Relaxed point defects in AlLiMg2Te4 (I-42m)

Each is one defect in a periodic cell, named by the atoms that it adds and removes. Nearby atoms may have rearranged, and its site needn't be the most stable one. Unless it was free, the lattice is the bulk crystal's, which may come from another functional.

Li in place of one Mg atom (Al6Li7Mg11Te24, charge +3), relaxed in r2SCAN:
48
Lattice="-9.6621 3.2207 -6.181 -3.2207 9.6621 6.181 3.2207 9.6621 -6.181" pbc="T T T"
Mg -6.425 9.623 -9.225
Mg -3.124 12.787 -9.038
Te -7.327 14.325 -8.631
Te -8.141 8.127 -7.606
Te -4.765 11.122 -7.574
Li -6.374 12.95 -6.256
Li -6.429 6.602 -6.098
Al -3.248 9.553 -6.1
Li 0.028 12.752 -6.137
Al -3.268 16.192 -6.034
Te 1.634 7.689 -4.944
Te -1.714 11.172 -4.718
Te -8.069 11.302 -4.739
Te -4.796 14.572 -4.654
Te -8.034 17.624 -4.685
Te -4.799 8.126 -4.56
Te -8.507 4.419 -4.349
Li -9.541 6.998 -3.502
Mg 0.21 9.512 -3.467
Mg -3.302 12.794 -3.096
Mg -9.581 12.949 -3.057
Mg -3.099 6.554 -3.001
Mg -6.463 9.758 -2.994
Mg -6.504 16.007 -2.959
Mg -3.279 19.322 -3.004
Te -1.413 14.293 -1.668
Te -1.406 8.247 -1.566
Te -7.931 7.92 -1.539
Te -11.227 11.333 -1.492
Te -4.957 17.736 -1.453
Te -1.531 1.454 -1.378
Te -4.901 5.055 -1.394
Te -4.963 11.424 -1.381
Te -8.084 14.459 -1.284
Li -3.349 15.824 -0.236
Al 0.035 6.609 -0.092
Li -3.241 9.714 -0.051
Al -0.103 19.04 -0.055
Li -9.613 9.645 -0.018
Al -6.492 12.92 0.139
Al -0.378 13.282 0.412
Te -1.753 5.17 1.173
Te -4.918 8.105 1.505
Te -1.583 11.346 1.53
Te -8.021 11.329 1.556
Te -4.908 14.427 1.579
Mg -3.204 6.583 3.076
Mg -3.28 12.863 3.207

Li in place of one Mg atom (Al6Li7Mg11Te24, charge +2, atomic moments summing to 0.6 μB), relaxed in r2SCAN:
48
Lattice="-9.6621 3.2207 -6.181 -3.2207 9.6621 6.181 3.2207 9.6621 -6.181" pbc="T T T"
Mg -6.434 9.617 -9.223
Mg -3.168 12.788 -9.071
Te -7.352 14.28 -8.549
Te -8.144 8.122 -7.597
Te -4.745 11.089 -7.583
Li -6.336 12.879 -6.256
Al -9.63 9.814 -6.231
Li 0.003 12.836 -6.158
Li -6.389 6.635 -6.112
Al -3.201 9.551 -6.134
Al -3.254 16.199 -6.097
Te 1.606 7.707 -4.909
Te -1.677 11.173 -4.74
Te -8.072 11.308 -4.722
Te -4.778 14.574 -4.7
Te -8.061 17.616 -4.694
Te -4.747 8.136 -4.571
Te -8.56 4.445 -4.315
Mg 0.168 9.517 -3.414
Li -9.595 6.97 -3.312
Mg -3.283 12.8 -3.15
Mg -9.589 12.942 -3.053
Mg -3.107 6.519 -3.005
Mg -6.439 9.753 -3.031
Mg -6.476 16.002 -3.008
Mg -3.278 19.328 -3.049
Te -1.43 14.317 -1.672
Te -7.935 8.011 -1.495
Te -1.422 8.197 -1.537
Te -11.26 11.373 -1.459
Te -4.924 17.716 -1.486
Te -1.57 1.469 -1.384
Te -4.912 5.019 -1.427
Te -4.938 11.432 -1.414
Te -8.066 14.471 -1.312
Li -3.344 15.839 -0.225
Li -3.262 9.699 -0.067
Li -9.632 9.663 -0.022
Al -0.149 19.075 -0.023
Al -6.476 12.92 0.103
Al -0.394 13.275 0.391
Te -1.667 5.118 1.269
Te -4.909 8.084 1.498
Te -1.59 11.339 1.523
Te -8.028 11.356 1.53
Te -4.897 14.412 1.569
Mg -3.178 6.59 3.064
Mg -3.28 12.853 3.217

Li in place of one Mg atom (Al12Li13Mg23Te48, charge -1), relaxed in r2SCAN:
96
Lattice="-9.6621 -9.6621 -6.181 9.6621 -9.6621 -6.181 6.4414 -6.4414 12.3621" pbc="T T T"
Al 0.035 -19.293 -12.325
Te 1.512 -17.754 -10.862
Li -0.002 -16.101 -9.272
Te 1.68 -20.999 -7.659
Te -1.659 -17.615 -7.681
Te 1.655 -14.585 -7.683
Al 3.212 -22.53 -6.187
Li -0.027 -19.292 -6.206
Al 3.198 -16.054 -6.217
Li 0.029 -12.919 -6.196
Li 6.442 -12.869 -6.176
Al -3.226 -9.675 -6.182
Al 3.233 -9.666 -6.181
Te 4.756 -21.003 -4.704
Te 1.692 -17.634 -4.713
Te -1.697 -14.569 -4.703
Te 4.772 -14.564 -4.7
Te -4.763 -11.203 -4.695
Te 1.679 -11.195 -4.701
Te 8.122 -11.197 -4.705
Te -1.686 -8.124 -4.705
Te 4.764 -8.127 -4.711
Mg 3.212 -19.308 -3.097
Mg 0 -16.105 -3.11
Mg 6.437 -16.096 -3.088
Mg -3.224 -12.893 -3.102
Mg 3.227 -12.883 -3.098
Mg 9.654 -12.864 -3.09
Mg -0.003 -9.665 -3.094
Mg -6.473 -9.62 -3.127
Mg 6.478 -9.626 -3.055
Mg -3.24 -6.442 -3.093
Mg 3.237 -6.441 -3.09
Te 4.899 -17.77 -1.489
Te 1.535 -14.418 -1.478
Te 7.985 -14.419 -1.471
Te -1.545 -11.348 -1.481
Te 4.899 -11.342 -1.48
Te -4.904 -7.978 -1.473
Te 1.535 -7.979 -1.478
Te -1.548 -4.901 -1.481
Te 4.897 -4.905 -1.465
Li 3.254 -22.516 0.023
Al 0.01 -19.323 0.001
Al 6.388 -19.342 0.032
Li 3.218 -16.103 0.002
Li 9.653 -16.106 0.016
Al -0.01 -12.886 0
Al 6.44 -12.876 0
Li -3.229 -9.659 -0.007
Li 3.217 -9.663 0.006
Al 6.464 -6.485 -0.03
Al -0.007 -6.437 -0.001
Li 3.219 -3.221 0
Te 4.924 -20.886 1.503
Te 1.536 -17.782 1.486
Te 7.975 -17.79 1.476
Te -1.55 -14.421 1.481
Te 4.906 -14.42 1.485
Te 11.348 -14.417 1.474
Te 1.524 -11.342 1.482
Te 7.986 -11.344 1.479
Te -1.543 -7.979 1.475
Te 4.888 -7.976 1.491
Te 1.53 -4.901 1.482
Mg 3.251 -19.363 3.068
Mg 9.624 -19.356 3.124
Mg -0.008 -16.111 3.097
Mg 6.447 -16.12 3.097
Mg 12.886 -16.093 3.102
Mg -3.235 -12.879 3.106
Mg 3.214 -12.884 3.094
Mg 9.665 -12.881 3.09
Mg -0.024 -9.666 3.104
Mg 6.436 -9.661 3.087
Mg 3.21 -6.446 3.095
Te 4.76 -17.649 4.716
Te 11.203 -17.639 4.69
Te 1.681 -14.566 4.701
Te 8.128 -14.563 4.706
Te 14.565 -14.572 4.702
Te -1.701 -11.188 4.705
Te 4.755 -11.199 4.709
Te 11.202 -11.205 4.701
Te 1.667 -8.121 4.707
Te 8.122 -8.123 4.706
Te 4.748 -4.757 4.704
Li -0.041 -12.908 6.187
Li 6.442 -12.884 6.182
Al 3.203 -9.665 6.187
Li 6.429 -6.443 6.182
Te 1.669 -11.202 7.649
Te 8.124 -11.2 7.659
Te 4.749 -8.128 7.662
Mg 6.442 -9.658 9.276
Te 7.97 -7.985 10.886

Li in place of one Mg atom (Al12Li13Mg23Te48, charge +1), relaxed in r2SCAN:
96
Lattice="-9.6621 -9.6621 -6.181 9.6621 -9.6621 -6.181 6.4414 -6.4414 12.3621" pbc="T T T"
Te 1.063 -18.115 -10.496
Li 0.102 -15.628 -9.402
Te -0.901 -18.007 -8.493
Te -4.723 -14.562 -7.779
Te 1.72 -14.508 -7.65
Li 6.309 -13.09 -6.408
Li 0.158 -19.407 -6.294
Li 0.063 -12.819 -6.262
Al 3.204 -16.066 -6.206
Al 9.49 -9.888 -6.247
Al -3.603 -15.676 -5.787
Te 8.03 -11.573 -4.919
Te 1.662 -17.643 -4.761
Te 4.777 -21.027 -4.697
Te 4.763 -14.578 -4.707
Te -1.629 -14.508 -4.696
Te -4.771 -11.217 -4.726
Te 1.704 -11.177 -4.726
Te -1.666 -8.128 -4.74
Te 4.813 -8.144 -4.735
Mg 6.57 -9.833 -3.36
Mg 3.228 -19.297 -3.129
Mg 0.06 -16.129 -3.065
Mg 6.478 -16.067 -3.11
Mg 9.684 -12.965 -3.134
Mg 3.274 -12.83 -3.115
Mg 0.007 -9.668 -3.122
Mg -3.215 -6.485 -3.123
Mg 3.206 -6.524 -3.149
Mg -3.222 -12.829 -3.042
Mg -6.402 -9.782 -2.975
Te -1.487 -4.974 -1.561
Te 1.555 -20.839 -1.51
Te -1.514 -17.76 -1.458
Te 4.894 -17.724 -1.544
Te 1.564 -14.369 -1.511
Te 8.006 -14.424 -1.456
Te 11.399 -11.507 -1.472
Te -1.529 -11.306 -1.466
Te 4.996 -11.268 -1.53
Te -4.918 -7.976 -1.492
Te 1.561 -8.02 -1.496
Li 3.219 -9.698 -0.066
Li 3.231 -3.233 -0.055
Li 3.221 -22.523 -0.033
Al 0.042 -19.313 -0.01
Al 6.382 -19.265 -0.031
Li -3.18 -16.104 0.019
Li 3.244 -16.055 -0.026
Li 9.66 -16.105 0.025
Al 0.016 -12.862 -0.013
Al 6.472 -12.842 -0.022
Li -3.229 -9.644 0.013
Al 0.028 -6.472 -0.029
Te 4.86 -20.816 1.372
Te 8.028 -11.275 1.415
Te 1.601 -4.938 1.429
Te 7.956 -17.768 1.456
Te 1.545 -17.735 1.459
Te 11.354 -14.451 1.493
Te -1.528 -14.395 1.459
Te 4.919 -14.364 1.468
Te 1.556 -11.33 1.47
Te -1.52 -7.97 1.467
Te 4.915 -8.013 1.475
Mg 3.306 -19.244 2.988
Mg 9.63 -19.289 3.09
Mg 0.004 -16.061 3.065
Mg 6.457 -16.062 3.066
Mg 12.894 -16.115 3.09
Mg -3.204 -12.889 3.108
Mg 3.207 -12.877 3.105
Mg 9.677 -12.849 3.057
Mg -0.007 -9.665 3.081
Mg 6.522 -9.676 3.126
Mg 3.187 -6.456 3.139
Te -1.644 -17.64 4.685
Te 4.761 -17.599 4.684
Te 11.196 -17.626 4.67
Te 14.575 -14.595 4.713
Te 8.139 -14.528 4.68
Te -1.704 -11.176 4.716
Te 4.768 -11.181 4.685
Te 1.662 -8.133 4.724
Te 4.814 -4.814 4.697
Te 1.629 -14.536 4.758
Al 9.675 -16.085 6.145
Li 0.124 -12.64 6.117
Al 3.217 -16.093 6.175
Li 6.455 -12.867 6.16
Al 3.254 -9.635 6.182
Al 3.281 -3.307 6.218
Te 8.17 -11.203 7.64
Te 1.732 -11.143 7.702
Te 4.796 -8.109 7.656
Mg 6.475 -9.675 9.239
